Relaxed structures from a DFT study of one Co atom on free-standing monolayer h-BN with a four-atom hole (one N and its three neighbours) whose 6 rim atoms are replaced by O

They can include metastable forms and reference structures, such as a clean host or a free molecule. Learned potentials proposed many of the starting structures, and made any amorphous part.

A slab (B33CoN29O6, net moment 1 μB), relaxed in r2SCAN+rVV10:
69
Lattice="14.9964 0 0 -7.4982 12.9873 0 0 0 14" pbc="T T F"
N 4.974 0.011 6.234
N 7.479 0.019 6.244
N 9.983 0.009 6.233
B 3.706 0.695 6.215
B 6.226 0.738 6.232
B 8.735 0.736 6.233
B 11.264 0.684 6.21
N 3.673 2.148 6.182
N 11.292 2.143 6.202
N 6.217 2.179 6.213
N 8.745 2.179 6.218
O -1.222 2.272 6.162
O 1.183 2.261 6.165
B -0.032 2.946 6.202
B 2.431 2.902 6.208
B 4.949 2.885 6.203
B 7.482 2.901 6.216
B 10.017 2.881 6.215
B 12.537 2.897 6.2
N 2.472 4.343 6.232
N 4.972 4.336 6.214
N 7.48 4.346 6.214
N 9.988 4.334 6.22
N 12.486 4.344 6.23
N -0.018 4.374 6.24
B -1.272 5.081 6.25
B 3.728 5.064 6.234
B 6.229 5.07 6.219
B 8.732 5.069 6.221
B 11.232 5.063 6.235
N 3.731 6.508 6.248
N 6.235 6.525 6.224
N 8.724 6.525 6.225
N 11.226 6.509 6.249
B 4.981 7.238 6.238
B 9.977 7.237 6.24
B 7.479 7.276 6.222
N 4.975 8.682 6.239
N 7.478 8.749 6.214
N 9.981 8.683 6.239
B 6.2 9.455 6.218
B 8.753 9.451 6.217
O -6.165 10.836 6.192
N -3.743 10.827 6.249
N 3.702 10.823 6.248
O 6.125 10.835 6.197
B -4.987 11.53 6.223
B 4.945 11.541 6.216
O -4.972 12.923 6.195
O 4.924 12.915 6.193
B 1.233 5.081 6.254
N -1.271 6.517 6.27
N 1.231 6.516 6.273
B -2.521 7.231 6.267
B -0.02 7.234 6.28
B 2.481 7.23 6.268
N -2.514 8.67 6.272
N -0.021 8.674 6.285
N 2.473 8.669 6.272
B -3.758 9.387 6.256
B -1.267 9.394 6.28
B 1.226 9.394 6.279
B 3.717 9.387 6.256
N -1.263 10.837 6.272
N 1.222 10.836 6.27
B -2.505 11.556 6.256
B -0.02 11.562 6.265
B 2.466 11.554 6.253
Co 1.226 0.779 7.838

A slab (B33CoN29O6, net moment 1 μB), relaxed in r2SCAN+rVV10:
69
Lattice="14.9964 0 0 -7.4982 12.9873 0 0 0 14" pbc="T T F"
B 3.72 0.662 6.212
B 6.25 0.715 6.235
B 8.759 0.717 6.231
B 11.279 0.674 6.207
N 3.693 2.122 6.205
N 11.312 2.127 6.179
O -1.195 2.24 6.174
N 6.24 2.157 6.219
N 8.767 2.158 6.211
O 1.21 2.251 6.17
B 0.019 2.924 6.208
B 2.448 2.875 6.205
B 4.968 2.859 6.216
B 7.503 2.879 6.216
B 10.036 2.863 6.201
B 12.554 2.881 6.207
N -2.484 4.321 6.231
N 2.499 4.322 6.233
N 4.996 4.312 6.221
N 7.504 4.325 6.212
N 10.013 4.314 6.211
N 0.006 4.352 6.244
B 3.753 5.042 6.237
B 6.252 5.048 6.219
B 8.756 5.049 6.216
B 11.256 5.043 6.232
N -3.743 6.487 6.246
N 3.758 6.488 6.249
N 6.261 6.503 6.221
N 8.75 6.504 6.22
B 5.008 7.216 6.237
B 10.003 7.216 6.235
B 7.506 7.255 6.217
N -4.987 8.661 6.235
N 5.004 8.661 6.234
N 7.507 8.727 6.206
B 6.231 9.429 6.205
B 8.784 9.433 6.213
O -6.136 10.814 6.194
N -3.714 10.802 6.248
N 3.732 10.805 6.243
O 6.153 10.813 6.171
B -4.957 11.519 6.216
B 4.975 11.507 6.208
O -4.935 12.894 6.194
O 4.96 12.901 6.174
N -2.496 12.975 6.235
N 0.008 12.984 6.246
N 2.513 12.977 6.231
B -1.245 5.06 6.254
B 1.26 5.059 6.253
N -1.243 6.494 6.273
N 1.259 6.495 6.272
B -2.493 7.209 6.267
B 0.008 7.213 6.281
B 2.509 7.209 6.267
N -2.485 8.647 6.272
N 2.502 8.648 6.272
N 0.009 8.652 6.287
B -3.729 9.366 6.255
B -1.238 9.372 6.281
B 1.255 9.373 6.281
B 3.746 9.365 6.253
N -1.233 10.814 6.272
N 1.252 10.816 6.273
B -2.478 11.533 6.254
B 0.008 11.541 6.266
B 2.493 11.534 6.254
Co 13.746 0.723 7.83

A slab (B33CoN29O6, net moment 1 μB), relaxed in r2SCAN+rVV10:
69
Lattice="14.9964 0 0 -7.4982 12.9873 0 0 0 14" pbc="T T F"
B 3.72 0.661 6.215
B 6.249 0.714 6.236
B 8.758 0.716 6.234
B 11.278 0.672 6.217
N 3.693 2.121 6.205
N 11.311 2.125 6.182
O -1.194 2.238 6.16
O 1.21 2.25 6.161
N 6.24 2.156 6.222
N 8.767 2.157 6.216
B 0.02 2.924 6.202
B 2.448 2.875 6.202
B 4.967 2.858 6.219
B 7.502 2.878 6.22
B 10.035 2.862 6.206
B 12.553 2.88 6.208
N -2.485 4.32 6.233
N 2.498 4.321 6.233
N 4.996 4.312 6.225
N 7.504 4.324 6.219
N 10.012 4.313 6.218
N 0.006 4.351 6.243
B 3.753 5.041 6.239
B 6.252 5.047 6.226
B 8.755 5.048 6.223
B 11.256 5.041 6.237
N 6.261 6.503 6.23
N 8.749 6.503 6.229
B 5.008 7.215 6.245
B 10.003 7.215 6.243
B 7.505 7.254 6.228
N -4.988 8.66 6.244
N 5.004 8.661 6.245
N 7.506 8.727 6.22
B 6.231 9.429 6.225
B 8.784 9.432 6.224
O -6.137 10.813 6.205
O 6.153 10.814 6.204
B -4.957 11.518 6.223
B 4.975 11.508 6.231
O -4.936 12.893 6.199
O 4.959 12.901 6.204
N -2.497 12.974 6.237
N 0.007 12.983 6.247
N 2.512 12.976 6.235
B -1.245 5.059 6.256
B 1.26 5.059 6.253
N -3.744 6.486 6.253
N -1.244 6.493 6.276
N 1.259 6.494 6.274
N 3.758 6.487 6.253
B -2.493 7.208 6.272
B 0.008 7.212 6.283
B 2.508 7.208 6.27
N -2.485 8.646 6.277
N 2.502 8.648 6.276
N 0.008 8.651 6.289
B -3.729 9.365 6.261
B -1.239 9.371 6.283
B 1.255 9.372 6.283
B 3.746 9.365 6.261
N -3.714 10.801 6.254
N -1.234 10.813 6.274
N 1.251 10.815 6.275
N 3.731 10.804 6.254
B -2.478 11.532 6.257
B 0.007 11.54 6.268
B 2.493 11.533 6.259
Co 13.772 0.781 7.84
